Relaxed structures from a DFT study of the aqueous equilibrium [Ni(NH3)5(H2O)]²⁺ + NH3 ⇌ [Ni(NH3)6]²⁺ + H2O

They can include metastable forms and fragments. Learned potentials proposed many of the starting structures.

A dissolved species (18 H, 6 N and 1 Ni atoms, charge +2, triplet), relaxed in B3LYP-D4 in a continuum of water:
25
pbc="F F F"
Ni 0 -0.001 0.001
N -1.746 1.258 -0.153
H -1.634 2.151 0.332
H -1.964 1.485 -1.126
H -2.584 0.821 0.236
N 0.974 1.27 -1.446
H 1.97 1.063 -1.551
H 0.909 2.257 -1.186
H 0.562 1.19 -2.379
N -1.002 -1.21 1.481
H -1.497 -0.635 2.167
H -1.699 -1.838 1.075
H -0.357 -1.8 2.013
N -0.779 -1.267 -1.563
H -0.321 -1.108 -2.463
H -0.652 -2.259 -1.346
H -1.78 -1.132 -1.72
N 0.8 1.205 1.602
H 0.119 1.869 1.978
H 1.612 1.756 1.313
H 1.107 0.631 2.39
N 1.753 -1.257 0.08
H 1.59 -2.136 0.576
H 2.542 -0.804 0.547
H 2.078 -1.51 -0.856

A dissolved species (18 H, 6 N and 1 Ni atoms, charge +2, triplet), relaxed in B3LYP-D4 in a continuum of water:
25
pbc="F F F"
Ni -0.003 0 -0.002
N 1.294 -1.65 0.501
H 0.792 -2.417 0.956
H 1.763 -2.054 -0.313
H 2.033 -1.365 1.149
N -1.726 -1.3 0.027
H -2.279 -1.206 0.882
H -2.361 -1.106 -0.751
H -1.473 -2.288 -0.047
N -1.291 1.677 -0.433
H -0.976 2.528 0.039
H -2.253 1.518 -0.126
H -1.339 1.901 -1.43
N 1.704 1.315 -0.105
H 2.569 0.812 -0.313
H 1.87 1.828 0.764
H 1.595 2.019 -0.839
N 0.262 -0.416 -2.103
H 1.241 -0.604 -2.332
H -0.269 -1.233 -2.415
H -0.028 0.362 -2.7
N -0.248 0.373 2.111
H -1.054 0.968 2.317
H 0.565 0.833 2.527
H -0.387 -0.494 2.634

A dissolved species (18 H, 6 N and 1 Ni atoms, charge +2, triplet), relaxed in B3LYP-D4 in a continuum of water:
25
pbc="F F F"
Ni 0.004 -0.001 -0.003
N -0.753 -0.396 1.978
H -1.751 -0.183 2.056
H -0.644 -1.372 2.262
H -0.283 0.166 2.692
N 0.866 -1.976 -0.131
H 0.481 -2.622 0.563
H 0.702 -2.404 -1.045
H 1.88 -1.974 0.009
N -0.883 1.964 0.103
H -0.838 2.469 -0.785
H -0.428 2.562 0.797
H -1.872 1.924 0.362
N 0.76 0.454 -1.974
H 0.026 0.476 -2.686
H 1.217 1.369 -2.002
H 1.454 -0.225 -2.297
N 1.85 0.729 0.846
H 2.122 0.201 1.679
H 1.801 1.71 1.13
H 2.632 0.656 0.191
N -1.835 -0.775 -0.828
H -2.659 -0.345 -0.401
H -1.918 -0.62 -1.835
H -1.93 -1.784 -0.684

A dissolved species with 12 outer waters (42 H, 6 N, 1 Ni and 12 O atoms, charge +2, triplet), relaxed in B3LYP-D4 in a continuum of water:
61
pbc="F F F"
Ni 0.259 0.974 0.564
N 1.914 -0.352 0.986
H 1.684 -0.969 1.767
H 2.142 -0.955 0.195
H 2.768 0.151 1.241
N -1.008 -0.757 0.381
H -1.344 -1.104 1.279
H -1.836 -0.587 -0.189
H -0.493 -1.52 -0.06
N -1.44 2.253 0.183
H -1.254 3.243 0.351
H -2.216 1.98 0.793
H -1.777 2.172 -0.778
N 1.529 2.711 0.741
H 2.451 2.477 1.121
H 1.124 3.417 1.359
H 1.681 3.163 -0.166
N 0.634 0.865 -1.549
H 1.212 0.068 -1.817
H -0.252 0.77 -2.052
H 1.094 1.707 -1.905
N -0.147 1.066 2.686
H -1.11 1.339 2.886
H 0.457 1.72 3.186
H -0.007 0.142 3.104
O -2.562 -1.36 3.437
H -3.041 -2.179 3.24
H -1.605 -1.614 3.435
O -4.152 0.159 -0.623
H -3.929 0.347 0.323
H -4.552 -0.723 -0.62
O -3.501 0.761 1.973
H -4.266 1.073 2.478
H -3.145 -0.005 2.49
O 3.071 -1.752 -2.24
H 3.383 -0.945 -1.804
H 2.572 -1.44 -3.035
O 0.646 -3.754 1.372
H 0.641 -3.454 0.429
H 0.087 -4.545 1.391
O -2.308 0.463 -2.615
H -2.993 0.37 -1.906
H -2.781 0.802 -3.39
O 0.11 -1.965 3.352
H 0.288 -2.624 2.632
H 0.46 -2.369 4.16
O 4.234 1.554 1.826
H 5.062 1.727 1.352
H 4.476 1.612 2.763
O 0.771 -2.963 -1.231
H 0.109 -2.596 -1.858
H 1.619 -2.535 -1.487
O -0.923 -1.821 -3.136
H -1.489 -2.43 -3.632
H -1.483 -1.024 -2.946
O 1.822 3.674 -2.234
H 2.672 3.864 -2.66
H 1.206 4.311 -2.627
O 1.454 -1.109 -4.368
H 0.572 -1.327 -3.981
H 1.411 -0.161 -4.567
